Relaxed point defects in SrBa3As4Li4 (P-3m1)

Each is one defect in a periodic cell, named by the atoms that it adds and removes. Nearby atoms may have rearranged, and its site needn't be the most stable one. Unless it was free, the lattice is the bulk crystal's, which may come from another functional.

Ba in place of one As atom (As27Ba22Li28Sr7, charge +5), loosely relaxed in r2SCAN:
84
Lattice="9.1895 7.9583 0 -2.2974 11.9375 0 0 0 17.3404" pbc="T T T"
Sr 4.593 15.923 0.035
Sr -0.012 0.078 0.077
Sr 2.23 3.929 0.079
Sr 0.004 7.909 0.061
Sr 4.638 7.986 0.059
Sr 6.973 11.902 0.076
Sr 2.24 11.959 0.057
Li 4.6 5.314 1.742
Li 4.584 13.264 1.707
Li 6.897 17.23 1.747
Li 2.298 9.283 1.762
As 2.302 6.629 1.949
As 6.891 6.637 1.949
As 4.592 10.618 1.946
As 2.288 14.587 1.94
As 6.894 14.587 1.942
Li 0.006 5.291 2.028
Li 6.904 9.296 2.032
As -0.01 10.606 1.954
Li -0.019 13.267 2.035
As -0.006 2.657 2.285
Ba 2.481 4.084 4.149
Ba 0.02 7.948 4.142
Ba 4.574 7.973 4.139
Ba 2.292 11.923 4.135
Ba 6.694 12.059 4.14
Ba 4.588 15.906 4.118
Ba 6.891 19.686 4.147
Li -0.019 2.664 5.163
Li 6.906 6.634 6.336
Li 2.321 6.678 6.33
Li 0.029 10.565 6.319
Li 4.533 10.611 6.339
Li 2.275 14.606 6.344
Li 6.884 14.576 6.343
As 0.012 5.246 6.437
As 4.687 5.376 6.379
As 6.931 9.33 6.417
As -0.055 13.275 6.405
As 4.479 13.306 6.405
As 6.904 17.126 6.373
As 2.295 9.281 6.456
Ba 0.024 2.642 8.113
Ba 0.064 7.878 8.606
Ba 4.638 8.047 8.608
Ba 2.2 11.931 8.608
Ba 6.351 12.234 8.639
Ba 2.835 4.341 8.653
Ba 4.594 15.911 8.681
Ba 6.932 19.229 8.655
Li 2.304 9.287 10.925
As 4.593 10.64 10.941
Li 0.004 5.706 11.005
As 2.332 6.631 10.956
As 6.971 6.63 10.956
Li 6.562 9.087 11.018
As -0.016 10.59 10.958
Li 0.34 13.068 11.024
As 6.857 14.524 10.951
As 2.257 14.656 10.958
Li 4.689 5.421 11.111
Li 4.457 13.277 11.089
Li 6.956 17.102 11.112
Ba 2.454 4.078 13.335
Ba 0.06 7.971 13.332
Ba 4.549 8.003 13.33
Ba 2.293 11.885 13.334
Ba 6.728 12.032 13.335
Ba 4.599 15.904 13.29
Ba 6.903 19.712 13.332
Li -0.002 2.652 15.365
As 0.006 5.274 15.371
As 6.918 9.304 15.366
As -0.03 13.276 15.363
As 4.602 5.31 15.451
As 2.298 9.285 15.492
As 4.591 13.266 15.464
As 6.893 17.238 15.454
Li 6.89 6.64 15.625
Li 2.289 14.592 15.643
Li 6.894 14.587 15.649
Li 2.316 6.629 15.713
Li -0.018 10.598 15.697
Li 4.587 10.631 15.715

Ba in place of one As atom (As27Ba22Li28Sr7, charge -1), loosely relaxed in r2SCAN:
84
Lattice="9.1895 7.9583 0 -2.2974 11.9375 0 0 0 17.3404" pbc="T T T"
Li 6.684 9.124 0.438
As 4.608 10.603 1.644
As 6.884 6.645 1.686
Li 4.576 5.258 1.937
Li 2.288 9.274 1.91
Li 4.572 13.286 1.872
Li 6.917 17.267 1.865
Li -0.031 5.258 2.002
As 2.237 6.558 1.998
As 0.068 10.58 1.967
Li -0.004 13.245 1.99
As 2.273 14.593 1.973
As 6.893 14.658 1.953
Ba 7.269 9.532 3.162
Ba 4.573 7.933 4.193
Ba 2.427 11.894 4.226
Ba 4.625 16.063 4.213
Ba 2.35 3.971 4.305
Ba 0.022 7.967 4.256
Ba -1.931 11.671 4.418
Ba 6.776 12.418 4.426
Li 0.007 2.691 6.176
Li 6.93 6.755 6.374
Li 4.704 10.593 6.366
As 4.629 5.353 6.467
Li 2.333 6.665 6.496
As 2.365 9.299 6.466
As 6.959 9.337 6.548
As 0.112 13.276 6.525
Li 2.346 14.623 6.465
As 0.051 5.375 6.558
Li 0.145 10.622 6.601
As 4.608 13.354 6.556
Li 6.936 14.696 6.644
As 6.951 17.263 6.557
Ba 0.052 0.081 8.671
Ba 2.307 3.977 8.663
Ba 0.075 7.991 8.714
Ba 4.652 7.994 8.671
Ba 2.397 11.968 8.692
Ba 6.962 11.95 8.68
Ba 4.597 16.001 8.685
Li 6.924 17.286 10.848
As 0.028 2.667 10.933
Li 0.027 5.318 10.877
Li 4.601 5.332 10.911
As 2.332 6.648 10.932
As 6.919 6.667 10.911
Li 2.354 9.302 10.917
Li 6.927 9.305 10.889
As 0.047 10.637 10.917
As 4.641 10.63 10.916
Li 0.056 13.264 10.896
Li 4.651 13.305 10.877
As 2.332 14.614 10.925
As 6.917 14.622 10.904
Ba 0.004 0.017 13.116
Ba 2.282 3.94 13.094
Ba -0.001 7.969 13.051
Ba 4.645 7.986 13.129
Ba 2.377 11.938 13.111
Ba 6.902 11.927 13.122
Ba 4.605 15.979 13.097
Li 2.236 6.602 15.205
As -0.003 5.306 15.323
As 4.567 5.289 15.305
As 2.288 9.254 15.295
As 6.908 9.283 15.325
Li 0.059 10.568 15.282
As 0.026 13.248 15.319
As 4.6 13.3 15.311
Li 6.896 14.65 15.3
As 6.922 17.236 15.31
Li 2.308 14.586 15.362
Li -0.024 2.63 15.588
Li 6.876 6.665 15.64
Li 4.603 10.576 15.688
Sr 2.337 3.984 17.287
Sr 4.29 7.767 17.296
Sr 0.009 7.92 17.314
Sr -2.083 11.767 17.255
Sr 2.258 11.955 17.318
Sr 6.848 12.187 17.258
Sr 4.585 15.902 17.304

Ba in place of one As atom (As27Ba22Li28Sr7, charge -3), relaxed in r2SCAN:
84
Lattice="9.1895 7.9583 0 -2.2974 11.9375 0 0 0 17.3404" pbc="T T T"
Sr -0.018 7.955 0.014
Sr 4.583 7.959 0.014
Sr 2.28 11.965 0.034
Sr 4.582 15.935 0.012
Li -0.012 5.322 1.879
Li 4.563 5.302 1.861
Li 2.283 9.292 1.861
Li 6.869 9.299 1.87
Li -0.011 13.281 1.866
Li 4.612 13.27 1.855
Li 6.883 17.279 1.851
As -0.02 2.671 2.003
As 2.281 6.644 1.976
As 6.87 6.641 1.977
As -0.01 10.622 1.971
As 4.579 10.625 1.968
As 2.292 14.606 1.979
As 6.877 14.609 1.983
Ba 2.256 3.98 4.232
Ba -0.019 7.969 4.201
Ba 4.573 7.962 4.2
Ba 9.17 8.008 4.221
Ba 6.911 11.937 4.23
Ba 2.285 11.959 4.183
Ba 4.579 15.936 4.198
As -0.02 5.344 6.348
As 6.851 9.28 6.341
As 0.001 13.255 6.306
As 4.582 5.327 6.389
Li 2.274 6.628 6.433
Li 6.86 6.647 6.404
As 2.28 9.288 6.397
Li -0.025 10.601 6.391
Li 4.597 10.618 6.396
As 4.567 13.288 6.384
Li 2.283 14.622 6.407
Li 6.864 14.594 6.427
As 6.87 17.238 6.369
Li -0.026 2.659 6.66
Ba 2.308 11.92 8.511
Ba 2.349 3.948 8.621
Ba 6.89 19.78 8.566
Ba -0.018 7.926 8.666
Ba 4.566 7.967 8.656
Ba 6.857 11.95 8.693
Ba 4.57 15.946 8.67
Ba 0.689 2.109 10.896
Li 4.558 5.332 10.897
Li 0.021 5.511 10.899
As 6.84 6.598 10.901
As 2.326 6.714 10.901
Li 6.594 9.166 10.9
Li 2.253 9.37 10.897
As -0.083 10.579 10.898
As 4.475 10.661 10.897
Li 0.77 12.831 10.902
Li 4.532 13.278 10.893
As 2.32 14.655 10.901
As 6.836 14.658 10.898
Li 6.839 17.264 10.896
Ba -0.016 7.928 13.139
Ba 4.569 7.971 13.15
Ba 6.845 11.952 13.1
Ba 4.573 15.945 13.131
Ba 2.363 3.954 13.177
Ba 6.895 19.77 13.23
Ba 2.316 11.917 13.292
Li -0.025 2.663 15.154
As 4.587 5.328 15.43
As 2.283 9.288 15.424
As 4.573 13.286 15.441
As -0.019 5.339 15.461
Li 2.279 6.629 15.474
Li 6.871 6.648 15.497
As 6.856 9.286 15.469
Li -0.025 10.607 15.535
Li 4.598 10.622 15.539
As 0.001 13.26 15.504
Li 2.282 14.622 15.503
Li 6.867 14.589 15.473
As 6.875 17.237 15.454
Sr 2.235 3.972 17.327
Sr 9.168 8.03 17.337
Sr 6.935 11.931 17.329

Ba in place of one As atom (As27Ba22Li28Sr7, charge +2, atomic moments summing to 0.3 μB), loosely relaxed in r2SCAN:
84
Lattice="9.1895 7.9583 0 -2.2974 11.9375 0 0 0 17.3404" pbc="T T T"
Li 6.581 9.145 0.359
As 6.901 6.668 1.729
As 4.645 10.589 1.8
Li -0.012 5.347 1.858
Li 4.608 5.274 1.901
Li 2.284 9.312 1.899
Li 0.082 13.251 1.908
Li 4.593 13.276 1.903
Li 6.907 17.263 1.859
As 2.249 6.584 2.023
As 0.038 10.615 1.99
As 2.311 14.604 2.009
As 6.901 14.639 1.99
Ba 7.397 9.517 3.013
Ba 4.61 15.998 4.233
Ba 2.329 3.971 4.297
Ba 4.466 7.886 4.261
Ba 0.042 7.97 4.28
Ba 2.397 11.953 4.253
Ba -1.828 11.655 4.548
Ba 6.88 12.419 4.481
Li 0.028 2.67 6.245
As 6.927 9.305 6.285
As 4.624 5.335 6.437
As 2.363 9.297 6.443
Li 4.65 10.619 6.444
As 0.038 5.366 6.55
Li 6.913 6.677 6.455
As 0.114 13.263 6.545
As 4.626 13.336 6.503
Li 2.346 14.626 6.503
Li 2.314 6.64 6.556
As 6.942 17.251 6.572
Li 6.923 14.705 6.716
Li 0.165 10.585 6.753
Ba 0.018 0.07 8.712
Ba 2.315 3.973 8.701
Ba 4.626 7.974 8.702
Ba 6.949 11.93 8.711
Ba 2.397 11.982 8.738
Ba 4.579 15.973 8.727
Ba 0.064 7.965 8.759
Li 6.917 17.275 10.843
As 0.019 2.663 10.908
Li 0.03 5.312 10.899
Li 4.597 5.325 10.927
As 2.332 6.646 10.919
As 6.912 6.668 10.878
Li 2.347 9.305 10.911
Li 6.916 9.301 10.929
As 0.035 10.638 10.875
As 4.641 10.623 10.889
Li 0.043 13.266 10.895
Li 4.646 13.303 10.915
As 2.326 14.612 10.926
As 6.916 14.609 10.882
Ba 0.001 7.984 13.046
Ba 0.005 0.007 13.103
Ba 2.284 3.943 13.092
Ba 4.635 7.97 13.113
Ba 2.359 11.944 13.092
Ba 6.909 11.944 13.102
Ba 4.604 15.989 13.095
Li 2.226 6.604 15.188
As 4.569 5.293 15.321
As 2.29 9.269 15.31
As 6.907 9.298 15.31
Li 0.068 10.587 15.267
As 0.027 13.261 15.346
As 4.596 13.297 15.304
Li 2.307 14.592 15.325
Li 6.904 14.665 15.257
As 6.921 17.248 15.316
As -0.005 5.319 15.352
Li -0.022 2.654 15.545
Li 4.605 10.578 15.526
Li 6.865 6.665 15.611
Sr -2.081 11.78 17.203
Sr 6.823 12.213 17.206
Sr 2.36 3.993 17.266
Sr 4.245 7.76 17.271
Sr 0.001 7.964 17.286
Sr 2.301 11.96 17.287
Sr 4.592 15.887 17.283

Ba in place of one As atom (As27Ba22Li28Sr7, charge +4, atomic moments summing to 0.2 μB), loosely relaxed in r2SCAN:
84
Lattice="9.1895 7.9583 0 -2.2974 11.9375 0 0 0 17.3404" pbc="T T T"
Sr 0.006 7.911 0.047
Sr 4.635 7.986 0.046
Sr 2.238 11.953 0.047
Sr 4.596 15.927 0.026
Sr -0.008 0.064 0.069
Sr 2.237 3.94 0.069
Sr 6.962 11.905 0.067
Li 4.604 5.317 1.738
Li 4.578 13.266 1.706
Li 6.901 17.226 1.749
Li 2.298 9.282 1.77
As 4.59 10.617 1.95
As 2.291 14.59 1.949
Li 0.003 5.293 2.036
As 2.301 6.63 1.956
As 6.892 6.634 1.959
Li 6.903 9.293 2.036
As -0.008 10.606 1.96
Li -0.017 13.269 2.044
As 6.891 14.588 1.953
As -0.007 2.658 2.279
Ba 2.294 11.912 4.147
Ba 6.674 12.058 4.146
Ba 4.588 15.914 4.132
Ba 2.499 4.094 4.156
Ba 0.023 7.965 4.154
Ba 4.57 7.974 4.153
Ba 6.89 19.667 4.157
Li -0.018 2.664 5.098
As 0.01 5.276 6.394
As 4.677 5.366 6.41
Li 6.899 6.636 6.368
Li 2.321 6.678 6.372
As 6.906 9.318 6.384
Li 0.027 10.565 6.358
Li 4.534 10.609 6.376
As -0.03 13.263 6.364
As 4.492 13.302 6.43
Li 2.28 14.6 6.368
Li 6.885 14.583 6.369
As 6.9 17.14 6.408
As 2.293 9.282 6.477
Ba 0.019 2.624 8.026
Ba 2.202 11.936 8.648
Ba 2.815 4.308 8.716
Ba 0.056 7.873 8.653
Ba 4.644 8.047 8.653
Ba 6.378 12.215 8.695
Ba 4.593 15.911 8.703
Ba 6.921 19.292 8.714
Li 2.3 9.29 10.937
As 4.59 10.629 10.948
Li 0.006 5.504 10.984
As 2.323 6.633 10.957
As 6.946 6.634 10.965
Li 6.727 9.188 10.986
As -0.008 10.588 10.962
Li 0.176 13.161 10.99
As 6.88 14.547 10.96
As 2.272 14.635 10.967
Li 4.686 5.401 11.126
Li 4.476 13.286 11.106
Li 6.935 17.121 11.128
Ba 2.417 4.054 13.304
Ba 0.056 7.948 13.29
Ba 4.572 8.008 13.289
Ba 2.277 11.898 13.295
Ba 6.774 12.004 13.303
Ba 4.597 15.908 13.288
Ba 6.9 19.759 13.302
Li -0.001 2.651 15.373
As 0.005 5.275 15.383
As 4.6 5.311 15.441
As 6.917 9.303 15.382
As -0.027 13.274 15.38
As 6.895 17.239 15.439
As 2.298 9.285 15.47
As 4.592 13.264 15.454
Li 6.892 6.64 15.594
Li -0.016 10.592 15.649
Li 2.289 14.593 15.622
Li 6.894 14.586 15.613
Li 2.318 6.632 15.661
Li 4.583 10.632 15.671

Ba in place of one As atom (As27Ba22Li28Sr7, charge -2, atomic moments summing to 0.4 μB), loosely relaxed in r2SCAN:
84
Lattice="9.1895 7.9583 0 -2.2974 11.9375 0 0 0 17.3404" pbc="T T T"
Sr -0.021 7.95 0.017
Sr 4.575 7.952 0.024
Sr 9.167 8.031 0.008
Sr 2.278 11.955 0.043
Sr 4.587 15.929 0.02
Li -0.015 5.319 1.894
Li 4.56 5.296 1.863
Li 2.281 9.287 1.859
Li 6.865 9.295 1.868
Li -0.014 13.279 1.862
Li 4.611 13.264 1.851
Li 6.881 17.277 1.851
As -0.024 2.669 2.003
As 2.274 6.64 1.972
As 6.866 6.636 1.974
As -0.014 10.617 1.967
As 4.578 10.62 1.963
As 2.292 14.602 1.972
As 6.878 14.606 1.979
Ba 2.243 3.972 4.22
Ba -0.022 7.967 4.192
Ba 4.567 7.957 4.184
Ba 9.171 8.013 4.207
Ba 6.913 11.931 4.22
Ba 2.281 11.95 4.167
Ba 4.584 15.929 4.184
As 0.008 13.257 6.3
As -0.023 5.341 6.38
As 4.578 5.312 6.396
Li 2.27 6.634 6.423
Li 6.853 6.641 6.395
As 2.279 9.287 6.399
As 6.844 9.274 6.352
Li -0.021 10.608 6.381
Li 4.592 10.607 6.38
As 4.582 13.274 6.392
Li 2.292 14.604 6.378
Li 6.868 14.599 6.423
As 6.866 17.251 6.386
Li -0.022 2.653 6.639
Ba 2.304 11.929 8.511
Ba 2.393 3.973 8.557
Ba 6.902 19.797 8.556
Ba -0.022 7.95 8.653
Ba 4.554 7.96 8.65
Ba 6.86 11.957 8.652
Ba 4.577 15.936 8.677
Ba 0.687 2.266 10.909
Li 4.561 5.332 10.897
Li 0.002 5.552 10.906
As 6.844 6.588 10.903
As 2.299 6.687 10.903
Li 6.632 9.158 10.897
Li 2.242 9.365 10.898
As -0.103 10.584 10.894
As 4.496 10.637 10.898
Li 0.762 12.835 10.906
Li 4.534 13.259 10.894
As 6.857 14.619 10.899
As 2.319 14.656 10.898
Li 6.841 17.249 10.895
Ba 6.84 11.971 13.146
Ba 4.577 15.933 13.127
Ba 2.405 3.977 13.23
Ba -0.021 7.958 13.152
Ba 4.553 7.966 13.158
Ba -2.276 11.829 13.232
Ba 2.313 11.925 13.3
Li -0.022 2.656 15.176
As -0.021 5.336 15.422
As 4.582 5.314 15.423
As 2.282 9.286 15.423
As 4.584 13.275 15.435
As 6.87 17.252 15.437
Li 2.274 6.632 15.48
Li 6.863 6.643 15.513
As 6.851 9.279 15.456
As 0.004 13.261 15.509
Li 2.287 14.607 15.547
Li 6.87 14.596 15.478
Li -0.023 10.612 15.555
Li 4.594 10.613 15.567
Sr 2.224 3.971 17.338
Sr 6.939 11.929 17.336

Ba in place of one Li atom (As28Ba22Li27Sr7, charge +1), loosely relaxed in r2SCAN:
84
Lattice="9.1895 7.9583 0 -2.2974 11.9375 0 0 0 17.3404" pbc="T T T"
Li 4.594 5.3 1.826
Li 2.297 9.283 1.777
Li 4.597 13.262 1.819
Li 6.891 17.243 1.82
Li -0.002 5.307 1.881
As 2.286 6.623 1.921
As 6.891 6.628 1.938
Li 6.889 9.278 1.88
As -0.006 10.621 1.921
As 4.603 10.608 1.921
Li 0.005 13.263 1.883
As 2.296 14.592 1.936
As 6.886 14.589 1.934
As -0.003 2.652 1.97
Ba 4.536 7.933 4.147
Ba 0.009 8.018 4.146
Ba 2.344 11.9 4.148
Ba 2.305 3.978 4.172
Ba 9.181 7.952 4.168
Ba 6.886 11.942 4.168
Ba 4.593 15.916 4.163
As 0.006 5.55 6.346
As 6.672 9.157 6.343
As 0.205 13.148 6.343
As 4.594 5.282 6.407
Li 6.847 6.591 6.38
Li 2.319 6.675 6.395
As 2.294 9.288 6.448
Li 0.018 10.574 6.393
Li 4.551 10.614 6.396
As 4.616 13.276 6.412
Li 2.351 14.578 6.38
Li 6.878 14.637 6.386
As 6.872 17.25 6.409
Ba -0.021 2.648 7.245
Ba 0.022 7.956 8.65
Ba 2.285 11.929 8.649
Ba 4.585 7.973 8.65
Ba 4.586 15.918 8.668
Ba 2.615 4.165 8.797
Ba 6.579 12.116 8.811
Ba 6.885 19.541 8.795
As -0.002 2.655 10.663
Li 0.005 5.295 10.82
Li 6.904 9.287 10.825
Li -0.008 13.268 10.818
As 2.318 6.641 10.925
As 6.907 6.621 10.94
Li 2.3 9.283 10.913
As -0.002 10.586 10.926
As 4.574 10.621 10.933
As 2.298 14.606 10.934
As 6.878 14.585 10.942
Li 4.662 5.351 11.044
Li 6.901 17.163 11.049
Li 4.522 13.297 11.06
Ba 0.003 0.005 13.15
Ba 2.295 3.983 13.146
Ba 0.034 7.931 13.155
Ba 4.601 7.99 13.154
Ba 2.26 11.924 13.157
Ba 6.896 11.926 13.154
Ba 4.589 15.92 13.188
As 0 5.291 15.34
As 4.59 5.306 15.342
As 6.904 9.29 15.341
As -0.013 13.269 15.34
As 4.595 13.259 15.34
As 6.896 17.245 15.342
As 2.296 9.284 15.377
Li -0.002 2.652 15.482
Li 2.304 6.629 15.487
Li 6.894 6.637 15.465
Li -0.011 10.603 15.495
Li 4.587 10.621 15.491
Li 2.287 14.593 15.468
Li 6.889 14.584 15.469
Sr 2.287 3.973 17.335
Sr -0.006 7.942 17.323
Sr 4.608 7.957 17.323
Sr 9.186 7.97 17.336
Sr 2.285 11.95 17.325
Sr 6.901 11.929 17.334
Sr 4.59 15.917 17.322

Sr in place of one As atom (As27Ba21Li28Sr8, charge +1), relaxed in r2SCAN:
84
Lattice="9.1895 7.9583 0 -2.2974 11.9375 0 0 0 17.3404" pbc="T T T"
Li 6.632 9.154 0.4
As 6.946 6.718 1.816
Li 4.619 5.282 1.925
Li 2.305 9.3 1.934
As 4.711 10.578 1.854
Li 0.051 13.264 1.918
Li 4.584 13.292 1.894
Li 6.934 17.248 1.87
Li 0 5.282 1.974
As 2.264 6.576 2.008
As 0.056 10.611 1.974
As 2.302 14.612 1.967
As 6.917 14.637 1.966
Sr 7.388 9.52 3.04
Ba 2.362 3.972 4.293
Ba 0.041 7.945 4.28
Ba 4.478 7.876 4.263
Ba 2.39 11.953 4.251
Ba 4.615 15.97 4.253
Ba 6.77 12.375 4.395
Ba -1.909 11.617 4.469
Li 0.005 2.701 6.104
As 6.918 9.325 6.208
Li 6.905 6.69 6.413
Li 4.642 10.613 6.44
As 4.619 5.336 6.466
As 0.024 5.37 6.534
Li 2.306 6.636 6.545
As 2.363 9.298 6.456
As 0.09 13.268 6.506
Li 2.33 14.618 6.518
As 4.616 13.337 6.556
As 6.932 17.26 6.573
Li 0.152 10.603 6.663
Li 6.929 14.69 6.678
Ba 0.02 0.095 8.661
Ba 2.285 3.978 8.669
Ba 0.06 7.98 8.735
Ba 4.622 7.977 8.691
Ba 6.959 11.94 8.67
Ba 2.378 11.975 8.72
Ba 4.587 15.983 8.715
Li 6.916 17.29 10.828
As 0.016 2.665 10.909
Li 0.027 5.319 10.882
Li 4.589 5.323 10.904
As 2.328 6.651 10.921
As 6.912 6.675 10.885
Li 2.342 9.311 10.903
Li 6.917 9.306 10.929
As 0.029 10.647 10.887
As 4.64 10.626 10.886
Li 0.04 13.273 10.88
Li 4.648 13.297 10.869
As 2.321 14.613 10.923
As 6.915 14.614 10.893
Ba -0.001 7.986 13.043
Ba 0.016 0.019 13.098
Ba 2.284 3.939 13.087
Ba 4.629 7.977 13.101
Ba 6.911 11.942 13.094
Ba 2.358 11.953 13.093
Ba 4.601 15.97 13.083
Li 2.237 6.609 15.182
As 0.001 5.313 15.33
As 4.582 5.297 15.323
As 2.302 9.269 15.315
As 6.906 9.289 15.315
Li 0.069 10.578 15.297
As 4.602 13.295 15.323
Li 6.902 14.66 15.273
As 6.917 17.246 15.32
As 0.029 13.256 15.354
Li 2.315 14.589 15.37
Li 6.873 6.671 15.543
Li 4.618 10.578 15.519
Li -0.02 2.64 15.557
Sr -2.092 11.776 17.218
Sr 6.848 12.196 17.22
Sr 2.361 4.009 17.26
Sr 4.283 7.775 17.278
Sr 0.022 7.929 17.301
Sr 2.31 11.944 17.307
Sr 4.606 15.917 17.296

Sr in place of one As atom (As27Ba21Li28Sr8, charge +3), loosely relaxed in r2SCAN:
84
Lattice="9.1895 7.9583 0 -2.2974 11.9375 0 0 0 17.3404" pbc="T T T"
Sr 0.014 7.919 0.025
Sr 4.62 7.989 0.026
Sr 2.25 11.952 0.022
Sr 6.434 12.188 0.05
Sr 2.758 4.264 0.064
Sr 4.596 15.914 0.055
Sr 6.916 19.358 0.065
Li 0.004 5.359 1.912
Li 2.293 9.292 1.934
Li 6.851 9.262 1.913
Li 0.039 13.242 1.939
As 2.326 6.636 2.039
As -0.014 10.58 2.043
As 4.581 10.627 2.029
As 6.938 6.628 2.059
As 2.283 14.636 2.065
As 6.878 14.557 2.055
Li 4.692 5.378 2.21
Li 4.49 13.302 2.195
Li 6.91 17.127 2.209
Ba 2.336 4.012 4.344
Ba 0.056 7.92 4.313
Ba 4.595 8.023 4.314
Ba -2.287 11.894 4.339
Ba 2.244 11.91 4.32
Ba 6.857 11.959 4.342
Ba 4.597 15.91 4.369
Li -0.001 2.652 6.487
As 0.004 5.286 6.484
As 4.588 5.308 6.486
Li 2.313 6.641 6.543
Li 6.878 6.644 6.526
As 2.297 9.286 6.503
As 6.906 9.298 6.486
Li -0.005 10.591 6.539
Li 4.579 10.623 6.549
As -0.02 13.27 6.483
As 4.598 13.256 6.486
Li 2.289 14.578 6.532
Li 6.907 14.596 6.53
As 6.897 17.249 6.488
Ba 0.005 0.018 8.726
Ba 2.28 3.973 8.728
Ba 0.017 7.926 8.708
Ba 4.605 7.979 8.707
Ba 2.262 11.94 8.704
Ba 6.913 11.933 8.724
Ba 4.594 15.916 8.686
Li 4.632 5.332 10.821
Li 4.555 13.28 10.806
Li 6.902 17.198 10.822
As 2.312 6.637 10.911
As 6.901 6.632 10.9
Li 2.299 9.283 10.868
As -0.004 10.595 10.914
As 4.583 10.619 10.906
As 2.292 14.596 10.898
As 6.887 14.581 10.9
Li 0.002 5.282 10.993
Li 6.914 9.295 10.987
Li -0.019 13.275 10.999
As -0.004 2.656 11.225
Ba 2.493 4.104 13.065
Ba 0.028 7.932 13.079
Ba 4.589 7.982 13.08
Ba 2.275 11.924 13.073
Ba 6.682 12.051 13.061
Ba 4.59 15.913 13.059
Ba 6.896 19.672 13.064
Li -0.011 2.664 14
As 4.677 5.366 15.318
As -0.033 13.274 15.345
As 4.499 13.302 15.332
Li 2.288 14.596 15.345
As 6.905 17.144 15.316
As 0.009 5.266 15.373
Li 6.896 6.636 15.36
Li 2.308 6.688 15.376
As 2.296 9.283 15.386
As 6.916 9.314 15.364
Li 0.042 10.572 15.357
Li 4.532 10.597 15.385
Li 6.891 14.587 15.357
Sr 0.014 2.653 16.823

Sr in place of one As atom (As27Ba21Li28Sr8, charge +5), loosely relaxed in r2SCAN:
84
Lattice="9.1895 7.9583 0 -2.2974 11.9375 0 0 0 17.3404" pbc="T T T"
Sr 4.591 15.923 0.044
Sr -0.007 0.075 0.079
Sr 2.233 3.93 0.081
Sr 0.009 7.906 0.065
Sr 4.637 7.987 0.064
Sr 6.97 11.902 0.078
Sr 2.235 11.959 0.065
Li 4.605 5.319 1.744
Li 4.579 13.265 1.707
Li 6.9 17.224 1.731
Li 2.299 9.283 1.766
Li 0.006 5.289 2.043
As 2.303 6.629 1.965
As 6.893 6.636 1.964
Li 6.906 9.295 2.049
As -0.008 10.604 1.964
As 4.591 10.618 1.956
As 2.29 14.59 1.961
As 6.892 14.586 1.958
Li -0.018 13.268 2.056
As -0.006 2.655 2.273
Ba 2.288 11.915 4.145
Ba 6.669 12.072 4.147
Ba 4.596 15.915 4.128
Ba 2.504 4.095 4.154
Ba 0.019 7.957 4.151
Ba 4.582 7.983 4.153
Ba 6.892 19.645 4.153
Li -0.024 2.652 4.987
As 0.013 5.253 6.434
As 4.676 5.366 6.424
Li 6.901 6.636 6.359
Li 2.319 6.678 6.355
As 6.933 9.326 6.419
Li 0.026 10.571 6.35
Li 4.54 10.61 6.364
As -0.049 13.279 6.397
As 4.497 13.302 6.443
Li 2.282 14.6 6.359
Li 6.889 14.583 6.369
As 6.903 17.143 6.429
As 2.296 9.285 6.466
Sr 0.022 2.641 7.797
Ba 0.05 7.891 8.626
Ba 4.638 8.04 8.626
Ba 2.204 11.934 8.625
Ba 2.764 4.283 8.672
Ba 6.438 12.189 8.655
Ba 4.598 15.915 8.705
Ba 6.912 19.341 8.665
As 2.331 6.626 10.949
Li 2.303 9.286 10.935
As 4.594 10.639 10.945
Li 0.005 5.685 10.993
As 6.969 6.632 10.967
Li 6.576 9.097 11.006
As -0.021 10.591 10.95
Li 0.319 13.078 11.012
As 6.86 14.521 10.959
As 2.256 14.653 10.964
Li 4.684 5.414 11.098
Li 4.465 13.273 11.075
Li 6.952 17.111 11.089
Ba 2.446 4.076 13.338
Ba 0.052 7.965 13.327
Ba 4.554 8.003 13.328
Ba 2.279 11.887 13.33
Ba 6.734 12.035 13.342
Ba 4.605 15.906 13.286
Ba 6.91 19.706 13.341
Li -0.002 2.653 15.368
As 0.005 5.274 15.384
As 6.918 9.302 15.379
As -0.03 13.277 15.373
As 4.601 5.308 15.461
As 2.297 9.285 15.491
As 4.589 13.266 15.476
As 6.891 17.237 15.467
Li 6.889 6.637 15.627
Li 2.289 14.591 15.635
Li 2.317 6.632 15.705
Li -0.016 10.593 15.7
Li 4.581 10.63 15.715
Li 6.892 14.589 15.652
